Relaxed structures from a DFT study of O at the Σ19 (116)[1-10] symmetric tilt grain boundary in bcc Mo

They can include metastable forms and reference structures, such as a clean host or a free molecule. Learned potentials proposed many of the starting structures, and made any amorphous part.

A slab (Mo108O), relaxed in r2SCAN with the first 14 atoms held:
109
Lattice="4.4559 6.867 0 -4.4559 6.867 0 0 0 39.98" pbc="T T F"
Mo -1.113 6.954 18.646
Mo 3.343 6.954 18.646
Mo 1.115 4.88 19.193
Mo 1.115 11.747 19.193
Mo -1.113 2.616 19.312
Mo -1.113 9.483 19.312
Mo 1.115 2.745 20.704
Mo -1.113 4.949 20.741
Mo 1.115 9.612 20.704
Mo -1.113 11.816 20.741
Mo -3.341 7.062 21.288
Mo 1.115 7.062 21.288
Mo -1.113 2.389 22.086
Mo -1.113 9.256 22.086
Mo -1.111 4.173 6.5
Mo -1.111 11.04 6.5
Mo 1.117 1.927 6.999
Mo 1.117 8.794 6.999
Mo -1.111 6.518 7.423
Mo 3.345 6.518 7.423
Mo 1.117 4.428 7.795
Mo 1.117 11.296 7.795
Mo -1.111 2.31 8.275
Mo -1.111 9.177 8.275
Mo -3.339 6.998 8.815
Mo 1.117 6.998 8.815
Mo -1.111 4.838 9.397
Mo -1.111 11.705 9.397
Mo 1.117 2.67 9.897
Mo 1.117 9.537 9.897
Mo -1.111 7.358 10.406
Mo 3.345 7.358 10.406
Mo -3.339 5.186 10.884
Mo 1.117 5.186 10.884
Mo -1.111 3.007 11.395
Mo -1.111 9.874 11.395
Mo -3.339 7.706 11.907
Mo 1.117 7.706 11.907
Mo -1.111 5.545 12.44
Mo 3.345 5.545 12.44
Mo 1.116 3.384 12.953
Mo 1.117 10.251 12.953
Mo -1.111 8.073 13.436
Mo 3.344 8.073 13.436
Mo -3.34 5.915 13.974
Mo 1.116 5.915 13.974
Mo -1.112 3.742 14.469
Mo -1.112 10.609 14.469
Mo -3.34 8.429 14.959
Mo 1.116 8.429 14.959
Mo -1.112 6.264 15.51
Mo 3.344 6.264 15.511
Mo 1.116 4.11 16.023
Mo 1.116 10.977 16.023
Mo -1.112 1.899 16.448
Mo -1.112 8.766 16.448
Mo -3.34 6.627 17.087
Mo 1.116 6.627 17.087
Mo -1.112 4.5 17.547
Mo -1.112 11.367 17.547
Mo 1.115 2.259 17.933
Mo 1.116 9.126 17.933
Mo 1.115 4.638 22.432
Mo 1.115 11.505 22.432
Mo -1.113 6.749 22.877
Mo 3.343 6.75 22.873
Mo 1.114 2.024 23.544
Mo 1.115 8.891 23.544
Mo -1.113 4.239 23.957
Mo -1.113 11.107 23.959
Mo -3.341 6.389 24.461
Mo 1.115 6.389 24.461
Mo 3.343 8.548 25.035
Mo -1.113 8.552 25.028
Mo 1.115 3.868 25.513
Mo 1.114 10.735 25.513
Mo -1.113 6.042 26.002
Mo 3.343 6.04 26.003
Mo -3.342 8.198 26.545
Mo 1.115 8.198 26.545
Mo -1.113 3.509 27.027
Mo -1.113 10.375 27.033
Mo -3.342 5.673 27.545
Mo 1.116 5.673 27.545
Mo -1.113 7.829 28.061
Mo 3.342 7.83 28.085
Mo 1.112 3.13 28.586
Mo 1.117 9.997 28.586
Mo -1.113 5.317 29.091
Mo 3.342 5.316 29.1
Mo -3.345 7.48 29.576
Mo 1.118 7.48 29.576
Mo -1.114 2.798 30.086
Mo -1.114 9.641 30.095
Mo 1.105 4.961 30.601
Mo 1.124 11.828 30.601
Mo -1.114 7.102 31.144
Mo 3.342 7.137 31.18
Mo 1.111 2.42 31.697
Mo 1.118 9.287 31.697
Mo -1.114 11.469 32.12
Mo -1.113 4.553 32.196
Mo -3.294 6.617 32.554
Mo 1.067 6.616 32.554
Mo -1.114 2.254 33.046
Mo -1.114 8.957 33.031
Mo 1.274 4.212 33.509
Mo 0.955 11.079 33.509
O -1.114 10.721 34.161

A slab (Mo108O), relaxed in r2SCAN with the first 14 atoms held:
109
Lattice="4.4559 6.867 0 -4.4559 6.867 0 0 0 39.98" pbc="T T F"
Mo -1.113 6.954 18.646
Mo 3.343 6.954 18.646
Mo 1.115 4.88 19.193
Mo 1.115 11.747 19.193
Mo -1.113 2.616 19.312
Mo -1.113 9.483 19.312
Mo 1.115 2.745 20.704
Mo -1.113 4.949 20.741
Mo 1.115 9.612 20.704
Mo -1.113 11.816 20.741
Mo -3.341 7.062 21.288
Mo 1.115 7.062 21.288
Mo -1.113 2.389 22.086
Mo -1.113 9.256 22.086
O -1.111 8.331 6.33
Mo -1.112 4.005 6.509
Mo -1.112 11.064 6.53
Mo 1.238 2.035 6.936
Mo 0.994 8.901 6.936
Mo -1.112 6.543 7.31
Mo 3.344 6.547 7.405
Mo 1.096 4.441 7.811
Mo 1.137 11.308 7.811
Mo -1.112 2.285 8.289
Mo -1.112 9.2 8.346
Mo -3.333 6.991 8.814
Mo 1.109 6.991 8.814
Mo -1.112 4.814 9.399
Mo -1.112 11.73 9.384
Mo 1.104 2.664 9.891
Mo 1.128 9.531 9.891
Mo -1.112 7.338 10.383
Mo 3.344 7.364 10.411
Mo -3.337 5.182 10.887
Mo 1.113 5.182 10.887
Mo -1.112 3.008 11.401
Mo -1.112 9.872 11.392
Mo -3.34 7.707 11.904
Mo 1.116 7.707 11.904
Mo -1.112 5.546 12.443
Mo 3.344 5.549 12.432
Mo 1.115 3.386 12.95
Mo 1.117 10.253 12.95
Mo -1.112 8.072 13.433
Mo 3.344 8.072 13.445
Mo -3.339 5.915 13.976
Mo 1.115 5.915 13.976
Mo -1.112 3.742 14.469
Mo -1.112 10.607 14.469
Mo -3.339 8.429 14.959
Mo 1.114 8.43 14.959
Mo -1.112 6.264 15.51
Mo 3.344 6.263 15.507
Mo 1.116 4.109 16.023
Mo 1.115 10.976 16.023
Mo -1.112 8.766 16.448
Mo -1.112 1.898 16.451
Mo -3.341 6.626 17.088
Mo 1.116 6.626 17.088
Mo -1.113 4.502 17.548
Mo -1.113 11.367 17.547
Mo 1.116 2.259 17.933
Mo 1.115 9.126 17.933
Mo 1.115 4.636 22.432
Mo 1.115 11.503 22.432
Mo -1.113 6.748 22.876
Mo 3.343 6.749 22.876
Mo 1.115 2.022 23.544
Mo 1.115 8.889 23.544
Mo -1.113 4.237 23.96
Mo -1.113 11.105 23.96
Mo -3.341 6.387 24.46
Mo 1.115 6.387 24.46
Mo -1.113 8.546 25.034
Mo 3.343 8.546 25.034
Mo 1.115 3.865 25.513
Mo 1.115 10.732 25.513
Mo -1.113 6.036 26.004
Mo 3.343 6.036 26.004
Mo -3.341 8.194 26.546
Mo 1.115 8.194 26.546
Mo -1.113 3.506 27.029
Mo -1.113 10.373 27.029
Mo -3.341 5.668 27.539
Mo 1.115 5.668 27.539
Mo -1.113 7.828 28.077
Mo 3.343 7.828 28.077
Mo 1.115 3.129 28.585
Mo 1.115 9.996 28.585
Mo -1.113 5.307 29.097
Mo 3.343 5.307 29.097
Mo -3.341 7.479 29.575
Mo 1.115 7.479 29.575
Mo -1.113 2.791 30.085
Mo -1.113 9.658 30.085
Mo 1.115 4.958 30.584
Mo 1.115 11.825 30.584
Mo -1.113 7.118 31.167
Mo 3.343 7.118 31.167
Mo 1.115 2.43 31.706
Mo 1.115 9.297 31.706
Mo -1.113 4.55 32.186
Mo -1.113 11.417 32.186
Mo -3.341 6.639 32.558
Mo 1.115 6.638 32.558
Mo -1.113 2.055 32.984
Mo -1.113 8.922 32.984
Mo 1.115 4.293 33.481
Mo 1.115 11.159 33.481

A slab (Mo108O), relaxed in r2SCAN with the first 14 atoms held:
109
Lattice="4.4559 6.867 0 -4.4559 6.867 0 0 0 39.98" pbc="T T F"
Mo -1.113 6.954 18.646
Mo 3.343 6.954 18.646
Mo 1.115 4.88 19.193
Mo 1.115 11.747 19.193
Mo -1.113 2.616 19.312
Mo -1.113 9.483 19.312
Mo 1.115 2.745 20.704
Mo -1.113 4.949 20.741
Mo 1.115 9.612 20.704
Mo -1.113 11.816 20.741
Mo -3.341 7.062 21.288
Mo 1.115 7.062 21.288
Mo -1.113 2.389 22.086
Mo -1.113 9.256 22.086
Mo -1.109 4.17 6.5
Mo -1.109 11.037 6.5
Mo 1.119 1.925 6.999
Mo 1.119 8.792 6.999
Mo -1.109 6.515 7.423
Mo 3.347 6.515 7.423
Mo 1.119 4.426 7.795
Mo 1.119 11.293 7.795
Mo -1.109 2.307 8.275
Mo -1.109 9.174 8.275
Mo -3.337 6.995 8.816
Mo 1.119 6.995 8.816
Mo -1.109 4.835 9.397
Mo -1.109 11.702 9.397
Mo 1.118 2.668 9.897
Mo 1.118 9.535 9.897
Mo -1.11 7.355 10.406
Mo 3.346 7.355 10.406
Mo -3.338 5.183 10.884
Mo 1.118 5.183 10.884
Mo -1.11 3.005 11.396
Mo -1.11 9.872 11.396
Mo -3.338 7.704 11.908
Mo 1.118 7.704 11.907
Mo -1.11 5.543 12.44
Mo 3.346 5.543 12.44
Mo 1.118 3.382 12.954
Mo 1.118 10.249 12.954
Mo -1.11 8.071 13.436
Mo 3.345 8.071 13.436
Mo -3.338 5.913 13.975
Mo 1.117 5.913 13.975
Mo -1.111 3.74 14.47
Mo -1.111 10.607 14.47
Mo -3.339 8.428 14.959
Mo 1.117 8.428 14.959
Mo -1.111 6.263 15.511
Mo 3.345 6.262 15.511
Mo 1.117 4.109 16.023
Mo 1.117 10.976 16.023
Mo -1.111 1.898 16.448
Mo -1.112 8.765 16.448
Mo -3.34 6.626 17.088
Mo 1.116 6.626 17.087
Mo -1.112 4.5 17.547
Mo -1.112 11.367 17.548
Mo 1.116 2.258 17.934
Mo 1.116 9.125 17.933
Mo 1.114 4.636 22.432
Mo 1.114 11.504 22.432
Mo -1.114 6.747 22.875
Mo 3.341 6.747 22.875
Mo 1.113 2.02 23.544
Mo 1.113 8.886 23.541
Mo -1.114 4.235 23.961
Mo -1.115 11.102 23.961
Mo -3.343 6.386 24.46
Mo 1.113 6.385 24.463
Mo -1.117 8.545 25.033
Mo 3.342 8.544 25.033
Mo 1.112 3.861 25.513
Mo 1.112 10.73 25.513
Mo -1.117 6.034 26.002
Mo 3.341 6.034 26.002
Mo -3.344 8.191 26.548
Mo 1.111 8.191 26.537
Mo -1.118 3.506 27.032
Mo -1.116 10.373 27.032
Mo -3.345 5.665 27.536
Mo 1.111 5.669 27.547
Mo -1.117 7.825 28.079
Mo 3.339 7.825 28.079
Mo 1.111 3.124 28.589
Mo 1.11 9.994 28.58
Mo -1.12 5.3 29.094
Mo 3.341 5.3 29.094
Mo -3.346 7.455 29.598
Mo 1.11 7.482 29.569
Mo -1.13 2.782 30.091
Mo -1.106 9.648 30.091
Mo 1.11 4.979 30.596
Mo 1.11 11.798 30.582
Mo -1.125 7.108 31.167
Mo 3.345 7.107 31.167
Mo 1.109 2.449 31.635
Mo 1.11 9.268 31.692
Mo -1.138 4.558 32.17
Mo -1.098 11.425 32.169
Mo 1.109 6.664 32.575
Mo -3.347 6.659 32.671
Mo -0.997 2.154 33.046
Mo -1.241 9.019 33.045
Mo 1.109 4.314 33.451
Mo 1.109 10.99 33.472
O -3.345 8.447 33.651

A slab (Mo107O), relaxed in r2SCAN with the first 14 atoms held:
108
Lattice="4.4559 6.867 0 -4.4559 6.867 0 0 0 39.98" pbc="T T F"
Mo -1.113 6.954 18.646
Mo 3.343 6.954 18.646
Mo 1.115 4.88 19.193
Mo 1.115 11.747 19.193
Mo -1.113 2.616 19.312
Mo -1.113 9.483 19.312
Mo 1.115 2.745 20.704
Mo -1.113 4.949 20.741
Mo 1.115 9.612 20.704
Mo -1.113 11.816 20.741
Mo -3.341 7.062 21.288
Mo 1.115 7.062 21.288
Mo -1.113 2.389 22.086
Mo -1.113 9.256 22.086
Mo -1.113 4.169 6.5
Mo -1.113 11.036 6.5
Mo 1.115 1.925 6.999
Mo 1.115 8.792 6.999
Mo -1.113 6.515 7.423
Mo 3.343 6.515 7.423
Mo 1.115 4.425 7.795
Mo 1.115 11.292 7.796
Mo -1.113 2.307 8.275
Mo -1.113 9.174 8.275
Mo -3.341 6.994 8.815
Mo 1.115 6.994 8.815
Mo -1.113 4.835 9.397
Mo -1.113 11.702 9.397
Mo 1.115 2.667 9.897
Mo 1.115 9.534 9.897
Mo -1.113 7.355 10.406
Mo 3.343 7.355 10.406
Mo -3.341 5.183 10.884
Mo 1.115 5.183 10.884
Mo -1.113 3.005 11.396
Mo -1.113 9.872 11.396
Mo -3.341 7.704 11.907
Mo 1.115 7.704 11.907
Mo -1.113 5.543 12.44
Mo 3.343 5.543 12.44
Mo 1.115 3.382 12.954
Mo 1.115 10.249 12.954
Mo -1.113 8.071 13.436
Mo 3.343 8.071 13.436
Mo -3.341 5.913 13.974
Mo 1.115 5.913 13.975
Mo -1.113 3.74 14.47
Mo -1.113 10.607 14.47
Mo -3.341 8.428 14.959
Mo 1.115 8.428 14.959
Mo -1.113 6.262 15.51
Mo 3.343 6.262 15.51
Mo 1.115 4.109 16.023
Mo 1.115 10.976 16.023
Mo -1.113 1.898 16.448
Mo -1.113 8.765 16.449
Mo -3.341 6.626 17.087
Mo 1.115 6.626 17.088
Mo -1.113 4.5 17.547
Mo -1.113 11.366 17.547
Mo 1.115 2.257 17.933
Mo 1.115 9.124 17.934
Mo 1.114 4.635 22.434
Mo 1.114 11.502 22.436
Mo -1.114 6.748 22.87
Mo 3.342 6.748 22.875
Mo 1.114 2.021 23.546
Mo 1.114 8.887 23.544
Mo -1.114 4.237 23.961
Mo -1.115 11.102 23.96
Mo -3.345 6.384 24.461
Mo 1.115 6.384 24.462
Mo -1.115 8.543 25.031
Mo 3.341 8.544 25.031
Mo 1.114 3.863 25.512
Mo 1.112 10.729 25.517
Mo -1.113 6.035 25.995
Mo 3.339 6.034 26.009
Mo -3.343 8.193 26.546
Mo 1.112 8.194 26.541
Mo -1.116 3.502 27.024
Mo -1.113 10.372 27.028
Mo -3.345 5.663 27.545
Mo 1.113 5.665 27.552
Mo -1.114 7.827 28.071
Mo 3.338 7.823 28.072
Mo 1.111 3.126 28.577
Mo 1.109 9.988 28.593
Mo -1.116 5.31 29.068
Mo 3.342 5.293 29.12
Mo -3.332 7.49 29.575
Mo 1.113 7.478 29.581
Mo -1.116 2.801 30.063
Mo -1.113 9.653 30.084
Mo 1.109 4.944 30.616
Mo 1.112 11.824 30.599
Mo 3.349 7.146 31.144
Mo -1.127 7.115 31.156
Mo 1.133 2.416 31.666
Mo 1.099 9.287 31.686
Mo -1.127 4.519 32.124
Mo -1.146 11.408 32.392
Mo -3.325 6.654 32.525
Mo 1.204 6.559 32.599
Mo -1.04 2.126 32.935
Mo -1.122 8.863 32.965
Mo 1.165 11.149 33.466
O 2.173 5.433 33.733
